Relaxed surfaces of CuTlCd7Mg23S32 (Cm)

Miller indices refer to the conventional cell with roughly a = 16.1 Å, b = 16.1 Å, c = 11.4 Å, beta = 90.0°. A slab's termination, or an adsorbate's site, needn't be the most stable one. Unless it was free, the lattice is the bulk crystal's, which may come from another functional.

A (010) slab (14 Cd, 2 Cu, 46 Mg, 64 S and 2 Tl atoms), relaxed in r2SCAN with the first 64 atoms held:
128
Lattice="11.3969 0 0 0.0051 16.1568 0 0 0 28.6091" pbc="T T F"
S 9.939 0.008 11.242
S 4.245 0.012 11.265
Mg 2.849 2.033 11.322
Mg 8.543 2.028 11.313
S 4.243 8.072 11.271
Mg 8.579 9.996 11.346
Mg 2.836 10.062 11.325
S 9.9 12.113 11.303
Mg 2.883 14.147 11.277
Mg 8.529 14.177 11.313
S 9.923 4.042 11.388
S 4.221 4.058 11.376
Mg 2.805 6.082 11.375
Mg 8.6 6.114 11.352
S 10.034 8.071 11.411
S 4.212 12.1 11.386
Cd 5.704 0.009 13.34
Cd 11.349 0.093 13.34
S 1.459 2.119 13.34
S 7.162 2.079 13.34
Mg 0.013 4.129 13.34
Mg 5.693 4.05 13.34
S 7.164 6.001 13.34
S 1.385 6.13 13.34
Cu 0.018 7.995 13.34
Cd 5.713 8.072 13.34
S 1.398 9.869 13.34
S 7.167 10.158 13.34
Tl 0.08 12.021 13.34
Mg 5.696 12.107 13.34
S 7.164 14.078 13.34
S 1.507 14.184 13.34
S 9.923 4.042 15.292
S 4.221 4.058 15.304
Mg 2.805 6.082 15.305
Mg 8.6 6.114 15.328
S 10.034 8.071 15.269
Mg 8.579 9.996 15.334
S 4.212 12.1 15.294
S 4.245 0.012 15.415
S 9.939 0.008 15.438
Mg 2.849 2.033 15.358
Mg 8.543 2.028 15.367
S 4.243 8.072 15.409
Mg 2.836 10.062 15.355
S 9.9 12.113 15.377
Mg 2.883 14.147 15.403
Mg 8.529 14.177 15.367
Cd 0.037 4.043 17.306
Mg 11.371 8.077 17.288
Mg 5.709 0.001 17.386
S 1.459 1.958 17.375
S 7.17 1.968 17.396
Cd 5.694 4.041 17.373
S 1.464 6.123 17.37
S 7.173 6.112 17.354
Mg 5.712 8.08 17.363
S 1.462 10.036 17.374
S 7.173 10.047 17.353
Cd 0.04 12.121 17.443
Cd 5.697 12.119 17.376
S 1.467 14.201 17.379
S 7.176 14.19 17.395
Mg 11.368 -0.001 17.461
S 9.957 4.042 7.117
S 4.264 4.05 7.117
S 4.246 12.107 7.121
S 9.913 12.116 7.096
S 4.347 0.007 7.219
S 10.031 0 7.219
S 4.369 8.072 7.234
S 10.078 8.08 7.279
Mg 3.173 2.02 7.632
Mg 8.861 2.015 7.629
Mg 3.17 10.061 7.638
Mg 3.178 14.156 7.614
Mg 8.845 14.16 7.626
Mg 3.167 6.078 7.652
Mg 8.882 6.08 7.657
Mg 8.866 10.063 7.652
Cd 11.377 12.109 9.132
Mg 5.686 0.012 9.235
Mg 11.392 0.013 9.22
Cd 5.646 4.066 9.23
Cd 11.335 4.052 9.236
Cd 5.637 12.092 9.223
S 1.445 1.98 9.31
S 7.134 1.983 9.308
S 1.446 6.102 9.326
S 7.165 6.109 9.342
Mg 5.699 8.068 9.259
Mg 11.364 8.065 9.35
S 7.151 10.05 9.342
S 1.441 10.051 9.316
S 1.446 14.183 9.297
S 7.124 14.174 9.314
S 4.221 8.111 19.323
S 9.896 8.078 19.277
S 4.27 16.138 19.343
Mg 2.816 1.916 19.433
S 9.897 4.043 19.374
Mg 2.872 6.088 19.385
Mg 8.504 6.071 19.436
Mg 2.831 10.138 19.447
Mg 8.519 10.112 19.436
S 4.201 12.158 19.437
S 9.968 16.142 19.423
Mg 8.557 1.957 19.484
S 4.154 4.004 19.455
S 9.921 12.111 19.466
Mg 2.786 14.194 19.493
Mg 8.568 14.16 19.49
Cu 0.374 16.09 20.793
Mg 5.98 4.025 21.026
Cd 6.06 8.089 21.021
Cd 0.301 8.208 20.956
Tl 0.461 3.953 21.069
Mg 5.981 12.129 21.051
Mg 0.312 12.241 21.088
Cd 6.097 16.146 21.062
S 1.428 1.725 21.47
S 7.232 2.096 21.512
S 7.212 5.99 21.478
S 1.598 6.147 21.508
S 1.532 10.227 21.498
S 7.231 10.169 21.488
S 7.245 14.055 21.527
S 1.441 14.261 21.457

A (010) slab (14 Cd, 2 Cu, 46 Mg, 64 S and 2 Tl atoms), relaxed in r2SCAN with the first 64 atoms held:
128
Lattice="11.3969 0 0 0.0051 16.1568 0 0 0 28.6882" pbc="T T F"
Cd 5.704 0.009 11.321
Cd 11.349 0.093 11.321
S 1.459 2.119 11.321
S 7.162 2.079 11.321
Mg 0.013 4.129 11.321
Mg 5.693 4.05 11.321
S 7.164 6.001 11.321
S 1.385 6.13 11.321
Cu 0.018 7.995 11.321
Cd 5.713 8.072 11.321
S 1.398 9.869 11.321
S 7.167 10.158 11.321
Tl 0.08 12.021 11.321
Mg 5.696 12.107 11.321
S 7.164 14.078 11.321
S 1.507 14.184 11.321
S 10.034 8.071 13.25
Mg 2.849 2.033 13.339
Mg 8.543 2.028 13.348
S 9.923 4.042 13.273
S 4.221 4.058 13.285
Mg 2.805 6.082 13.286
Mg 8.6 6.114 13.308
Mg 8.579 9.996 13.315
Mg 2.836 10.062 13.336
S 4.212 12.1 13.275
Mg 8.529 14.177 13.348
S 4.245 0.012 13.396
S 9.939 0.008 13.419
S 4.243 8.072 13.39
S 9.9 12.113 13.358
Mg 2.883 14.147 13.384
Cd 0.037 4.043 15.287
S 7.173 6.112 15.335
Mg 5.712 8.08 15.343
Mg 11.371 8.077 15.269
S 7.173 10.047 15.334
Mg 5.709 0.001 15.367
Mg 11.368 -0.001 15.442
S 1.459 1.958 15.356
S 7.17 1.968 15.377
Cd 5.694 4.041 15.354
S 1.464 6.123 15.351
S 1.462 10.036 15.355
Cd 0.04 12.121 15.424
Cd 5.697 12.119 15.357
S 1.467 14.201 15.36
S 7.176 14.19 15.376
Mg 2.881 6.068 17.327
S 4.248 8.091 17.315
S 9.942 8.086 17.292
S 4.246 16.15 17.321
Mg 8.576 1.918 17.396
Mg 2.833 1.983 17.375
S 4.209 4.021 17.436
S 9.897 4.034 17.353
Mg 8.527 6.098 17.363
Mg 2.852 10.111 17.372
Mg 8.545 10.106 17.363
S 4.224 12.137 17.426
S 9.926 12.12 17.438
Mg 2.808 14.16 17.425
Mg 8.603 14.192 17.402
S 10.037 16.149 17.461
S 1.531 1.97 7.195
S 7.217 1.973 7.198
S 1.542 6.139 7.216
S 7.284 6.127 7.212
S 1.515 9.99 7.213
S 7.257 10.03 7.216
S 1.528 14.214 7.18
S 7.194 14.188 7.211
Mg 0.286 0.023 7.628
Mg 5.978 0.019 7.631
Mg 6.016 8.063 7.642
Cd 0.402 12.102 7.6
Cd 0.359 4.065 7.679
Cd 6.061 4.076 7.693
Cd 6.047 12.084 7.705
Mg 0.272 8.047 7.803
S 9.902 0.005 9.243
Mg 2.823 2.046 9.242
Mg 8.52 2.042 9.238
Mg 2.819 10.052 9.247
Mg 2.858 14.146 9.198
Mg 8.5 14.166 9.243
S 4.208 0.014 9.258
Mg 2.787 6.075 9.3
Mg 8.58 6.098 9.276
S 4.233 8.069 9.252
Mg 8.552 10.008 9.271
S 9.887 12.118 9.274
S 9.916 4.036 9.37
S 4.206 4.059 9.372
S 4.178 12.098 9.383
S 9.972 8.073 9.457
S 1.357 1.782 19.362
S 7.168 2.053 19.401
Tl 0.071 3.944 19.428
Mg 5.673 3.995 19.447
S 7.117 5.998 19.373
S 1.48 6.112 19.376
S 1.444 10.168 19.372
S 7.136 10.161 19.375
Mg 0.025 12.196 19.443
S 7.194 14.105 19.409
S 1.346 14.235 19.362
Cd 5.65 8.102 19.478
Cd 11.296 8.165 19.46
Mg 5.69 12.165 19.452
Cd 5.662 16.133 19.497
Cu 11.24 16.058 19.501
Mg 8.965 1.895 21.001
Mg 8.839 6.068 21.035
Mg 3.061 14.153 21.025
Mg 9.04 14.197 20.995
Mg 3.1 1.963 21.052
Mg 3.203 6.056 21.087
Mg 3.162 10.147 21.06
Mg 8.867 10.161 21.055
S 4.269 3.992 21.431
S 4.305 12.167 21.439
S 10.182 0.002 21.549
S 10.015 4.029 21.514
S 10.092 12.12 21.464
S 4.254 8.103 21.581
S 9.925 8.088 21.566
S 4.25 16.136 21.579

A (100) slab (14 Cd, 2 Cu, 46 Mg, 64 S and 2 Tl atoms), relaxed in r2SCAN with the first 63 atoms held:
128
Lattice="11.3969 0 0 0 16.1382 0 0 0 28.6862" pbc="T T F"
S 1.462 4.035 11.236
S 7.173 4.056 11.247
Mg 8.579 6.075 11.196
Mg 8.579 10.063 11.196
S 1.462 12.103 11.236
S 7.173 12.082 11.247
Mg 2.852 2.018 11.311
Mg 8.545 2.027 11.306
Mg 2.836 6.054 11.262
Mg 2.836 10.084 11.262
Mg 2.852 14.12 11.311
Mg 8.545 14.111 11.306
S 1.462 0 11.398
S 7.165 0 11.357
S 7.167 8.069 11.358
Tl 0.08 8.069 13.221
Mg 5.695 0 13.329
S 4.224 1.964 13.337
S 9.926 1.952 13.32
Cd 0.04 3.966 13.321
Cd 5.697 4.033 13.319
S 9.9 6.032 13.313
S 4.212 6.115 13.3
Mg 5.696 8.069 13.307
S 4.212 10.023 13.3
S 9.9 10.106 13.313
Cd 5.697 12.105 13.319
Cd 0.04 12.172 13.321
S 4.224 14.174 13.337
S 9.926 14.186 13.32
Mg 0.016 0 13.408
S 7.167 0 15.279
Mg 2.883 6.006 15.347
S 7.164 8.069 15.278
Mg 2.883 10.132 15.347
S 1.387 0 15.409
Mg 2.808 1.965 15.36
Mg 8.603 1.988 15.392
S 1.467 4.03 15.401
S 7.176 4.014 15.39
Mg 8.529 6.042 15.377
S 1.507 8.069 15.384
Mg 8.529 10.096 15.377
S 1.467 12.108 15.401
S 7.176 12.124 15.39
Mg 2.808 14.173 15.36
Mg 8.603 14.151 15.392
Cu 0.02 0 17.274
S 10.037 1.929 17.349
S 10.037 14.209 17.349
Cd 5.716 0 17.351
S 4.246 2.069 17.35
Mg 11.373 3.948 17.356
Mg 5.714 4.023 17.358
S 4.25 5.994 17.369
S 9.944 5.971 17.364
Cd 5.709 8.069 17.366
Cd 11.354 8.069 17.449
S 4.25 10.144 17.369
S 9.944 10.167 17.364
Mg 5.714 12.116 17.358
Mg 11.373 12.19 17.356
S 4.246 14.069 17.35
S 1.471 0 7.138
S 7.184 0 7.106
S 7.19 8.069 7.089
S 1.331 4.03 7.219
S 7.126 4.075 7.238
S 1.286 8.069 7.159
S 1.331 12.108 7.219
S 7.126 12.063 7.238
Mg 8.263 2.046 7.62
Mg 2.532 2.053 7.64
Mg 8.356 6.076 7.632
Mg 8.356 10.062 7.632
Mg 2.532 14.085 7.64
Mg 8.263 14.093 7.62
Mg 2.415 6.086 7.663
Mg 2.415 10.053 7.663
Cu 0.141 8.069 9.118
Cd 5.767 8.069 9.146
Cd 0.058 0 9.22
Cd 5.759 0 9.178
Mg 5.723 4.064 9.202
Mg 11.365 4.098 9.213
Mg 11.365 12.041 9.213
Mg 5.723 12.074 9.202
S 4.276 2.074 9.313
S 9.969 2.072 9.323
S 4.241 6.022 9.273
S 10.073 6.154 9.304
S 10.073 9.984 9.304
S 4.241 10.116 9.273
S 4.276 14.064 9.313
S 9.969 14.067 9.323
S 1.398 8.069 11.056
S 1.473 0 19.054
Mg 8.585 1.996 19.3
S 1.489 4.036 19.309
S 7.189 4.011 19.334
S 1.489 12.102 19.309
S 7.189 12.127 19.334
Mg 8.585 14.142 19.3
Mg 2.87 2.02 19.378
Mg 8.562 6.039 19.424
Mg 2.878 6.058 19.43
S 7.194 8.069 19.441
Mg 2.878 10.081 19.43
Mg 8.562 10.099 19.424
Mg 2.87 14.118 19.378
S 7.18 0 19.457
S 1.471 8.069 19.491
Tl 11.203 0 20.876
Mg 5.358 0 21.015
Cd 5.316 4.009 20.99
Cd 11.072 4.089 20.976
Mg 5.407 8.069 21.046
Cd 11.072 12.049 20.976
Cd 5.316 12.13 20.99
Mg 11.071 8.069 21.085
S 4.097 1.942 21.466
S 9.831 1.995 21.473
S 4.168 6.107 21.485
S 9.825 6.103 21.511
S 4.168 10.032 21.485
S 9.825 10.035 21.511
S 9.831 14.143 21.473
S 4.097 14.196 21.466

A (111) slab (14 Cd, 2 Cu, 46 Mg, 64 S and 2 Tl atoms), relaxed in r2SCAN with the first 64 atoms held:
128
Lattice="11.418 0 0 0.0106 16.1308 0 0 0 28.6193" pbc="T T F"
Mg 0.05 4.1 11.222
S 7.122 5.992 11.198
Cu 0.056 8.103 11.234
S 1.442 2.07 11.261
S 7.171 2.056 11.261
Mg 5.669 3.987 11.263
S 1.366 6.124 11.259
Cd 5.655 8.108 11.257
S 1.375 10.001 11.27
S 7.179 10.122 11.258
Mg 0.021 12.013 11.269
Mg 5.701 12.076 11.271
S 1.453 14.025 11.262
S 7.17 14.044 11.279
Cd 5.705 16.115 11.273
Cd 11.421 16.11 11.262
S 10.148 8.14 13.146
S 4.212 4.027 13.221
S 10.001 3.953 13.235
Mg 2.788 6.054 13.217
Mg 2.798 10.045 13.234
S 4.229 12.059 13.226
S 9.957 12.085 13.229
Mg 2.833 1.995 13.276
Mg 8.534 1.957 13.29
Tl 8.626 6.133 13.287
S 4.229 8.044 13.337
Mg 8.588 10.069 13.253
Mg 2.846 14.085 13.282
Mg 8.57 14.097 13.296
S 4.241 16.11 13.338
S 9.969 16.109 13.352
S 1.461 1.925 15.296
S 7.178 1.926 15.319
Cd 5.634 3.93 15.31
S 1.463 6.082 15.291
Mg 0.018 8.051 15.267
Mg 5.663 8.082 15.301
S 1.463 10.013 15.297
S 7.189 9.99 15.274
Cd 5.703 12.072 15.294
Cd 11.418 12.087 15.304
S 1.466 14.149 15.297
S 7.185 14.14 15.316
Mg 5.709 16.095 15.303
Cd 0.037 3.999 15.359
S 7.096 6.059 15.377
Mg 11.399 16.102 15.376
S 9.95 8.033 17.228
S 4.231 16.1 17.248
Mg 8.613 1.927 17.337
Mg 2.835 6.016 17.32
S 4.224 8.042 17.272
Mg 2.838 10.069 17.317
Mg 8.564 10.056 17.305
Mg 8.648 14.147 17.296
Mg 2.778 1.953 17.368
S 4.2 3.981 17.389
S 9.938 3.999 17.376
Mg 8.579 6.016 17.363
S 4.224 12.09 17.365
S 9.943 12.071 17.374
Mg 2.79 14.112 17.363
S 10.055 16.106 17.397
S 1.516 1.941 7.144
S 1.532 14.155 7.147
S 7.215 1.944 7.153
S 1.519 6.119 7.166
S 7.252 6.101 7.161
S 1.526 9.99 7.168
S 7.28 9.998 7.163
S 7.219 14.15 7.166
Cd 0.353 4.036 7.617
Cd 6.052 4.034 7.642
Mg 6.011 8.062 7.592
Cd 0.351 12.069 7.635
Mg 0.292 16.11 7.585
Mg 5.989 16.114 7.594
Cd 6.062 12.052 7.652
Mg 0.287 8.059 7.751
Mg 2.817 2.007 9.183
Mg 8.542 2.003 9.175
Mg 2.774 6.059 9.24
Mg 8.628 6.085 9.153
S 4.215 8.051 9.188
Mg 2.779 10.05 9.239
Mg 8.604 10.026 9.201
Mg 2.829 14.086 9.19
Mg 8.539 14.09 9.195
S 4.212 16.116 9.215
S 9.928 16.112 9.203
S 4.193 4.036 9.322
S 9.923 4.015 9.321
S 4.205 12.062 9.333
S 9.929 12.087 9.331
S 9.993 8.053 9.4
S 1.338 1.91 19.333
S 7.165 2.009 19.331
S 1.428 5.969 19.325
S 1.43 10.104 19.331
S 7.127 10.107 19.308
Mg 0.069 12.139 19.306
S 7.115 14.063 19.258
S 1.336 14.197 19.323
Cd 5.566 0.026 19.421
Cu 11.344 0.06 19.39
Mg 0.017 3.952 19.376
Mg 5.676 3.976 19.395
S 7.142 5.964 19.351
Cd 5.629 8.022 19.424
Cd 11.358 8.031 19.389
Mg 5.64 12.058 19.384
Mg 8.983 2.002 20.886
Mg 3.078 1.972 20.979
Mg 3.156 5.987 21.004
Mg 8.892 5.981 21.009
Mg 8.846 10.034 20.958
Mg 3.162 10.075 21.006
Mg 3.085 14.106 20.95
Tl 8.985 14.165 20.978
S 10.272 0.045 21.415
S 4.306 3.965 21.391
S 10.104 3.999 21.415
S 10.148 12.003 21.414
S 4.304 12.105 21.392
S 4.237 8.032 21.527
S 9.963 8.039 21.504
S 4.24 16.099 21.534

A (11-1) slab (14 Cd, 2 Cu, 46 Mg, 64 S and 2 Tl atoms), relaxed in r2SCAN with the first 64 atoms held:
128
Lattice="11.418 0 0 -0.0157 16.1344 0 0 0 28.6708" pbc="T T F"
S 4.214 4.076 11.238
S 10.027 8.08 11.241
Mg 2.776 10.08 11.244
S 4.211 12.098 11.239
S 9.928 12.121 11.237
Mg 2.839 2.045 11.307
Mg 8.564 2.033 11.32
S 9.939 4.053 11.261
Mg 2.815 6.098 11.312
Mg 8.604 6.116 11.289
Mg 8.611 10.049 11.27
Mg 2.855 14.128 11.266
Mg 8.556 14.141 11.304
S 4.234 0.023 11.362
S 9.963 0.022 11.376
S 4.223 8.093 11.362
Cd 5.755 12.111 13.243
Mg 5.736 0.024 13.292
S 1.46 1.98 13.322
S 7.178 1.989 13.341
Cd 5.699 4.06 13.319
Cd 11.402 4.05 13.335
S 1.445 6.125 13.329
S 7.173 6.128 13.302
Mg 5.702 8.083 13.316
Mg 11.382 8.084 13.253
S 1.451 10.046 13.315
S 7.189 10.033 13.297
Cd 11.352 12.062 13.312
S 1.388 14.187 13.262
S 7.177 14.2 13.336
Mg 11.355 0.065 13.405
S 4.283 0.092 15.298
Mg 2.832 6.062 15.341
Mg 8.556 6.076 15.329
S 4.232 8.079 15.284
S 9.949 8.095 15.265
Mg 2.81 10.062 15.333
Mg 8.554 10.105 15.333
S 10.039 0.032 15.429
Mg 8.612 1.994 15.363
Mg 2.755 2.062 15.398
S 4.217 4.042 15.387
S 9.937 4.061 15.396
S 4.294 12.048 15.372
S 9.926 12.134 15.395
Tl 2.763 14.138 15.442
Mg 8.601 14.208 15.363
Mg 0.003 3.985 17.35
Mg 5.693 4.059 17.343
S 1.439 10.201 17.35
Cd 5.749 0.037 17.414
Cu 11.349 0.061 17.408
S 1.347 1.964 17.358
S 7.171 2.114 17.351
S 1.433 6.009 17.353
S 7.162 6.024 17.354
Cd 5.697 8.088 17.355
Cd 11.399 8.099 17.35
S 7.165 10.157 17.358
Mg 5.726 12.128 17.395
Mg 11.371 12.162 17.364
S 7.16 14.091 17.353
S 1.241 14.283 17.449
S 9.966 0.016 7.118
S 4.292 8.127 7.105
S 4.236 16.13 7.095
S 4.4 4.006 7.2
S 10.087 4.054 7.224
S 10.195 8.084 7.153
S 4.285 12.048 7.227
S 10.103 12.125 7.218
Mg 3.139 1.997 7.634
Mg 8.901 2.061 7.632
Mg 3.143 14.082 7.603
Mg 8.89 14.095 7.637
Mg 9.038 6.135 7.686
Mg 3 10.109 7.68
Mg 9.054 10.051 7.673
Tl 3.074 6.061 7.767
Cd 11.359 0.015 9.216
Cu 11.174 8.078 9.241
Mg 0.011 12.056 9.243
Mg 5.679 12.081 9.216
Cd 5.636 16.126 9.203
S 1.435 2.111 9.299
S 7.149 2.063 9.296
Mg 5.752 4.058 9.294
Mg 11.376 4.075 9.257
S 7.182 6.034 9.266
Cd 5.719 8.109 9.273
S 1.3 9.989 9.323
S 7.197 10.149 9.254
S 1.427 14.086 9.292
S 7.13 14.07 9.294
S 1.207 6.226 9.411
S 9.963 0.035 19.248
S 4.194 4.05 19.28
S 9.923 4.076 19.299
S 9.899 12.131 19.315
S 4.175 12.161 19.281
S 4.215 0.043 19.422
Mg 2.767 2.04 19.366
Mg 8.584 2.024 19.407
Mg 2.811 6.068 19.423
Mg 8.532 6.078 19.433
S 4.187 8.103 19.401
S 9.921 8.103 19.422
Mg 2.808 10.126 19.43
Mg 8.523 10.112 19.448
Mg 2.792 14.184 19.442
Mg 8.562 14.193 19.418
Mg 0.271 0.054 20.882
Mg 6.004 0.049 21.034
Cd 6.046 4.045 20.963
Cd 0.347 4.052 20.99
Mg 0.287 8.092 21.037
Mg 5.959 8.093 21.026
Cd 0.33 12.14 21.004
Cd 6.033 12.162 20.981
S 1.529 1.974 21.451
S 7.266 1.992 21.453
S 1.528 6.139 21.475
S 7.205 6.141 21.459
S 1.517 10.06 21.475
S 7.184 10.063 21.463
S 1.48 14.237 21.461
S 7.233 14.225 21.456
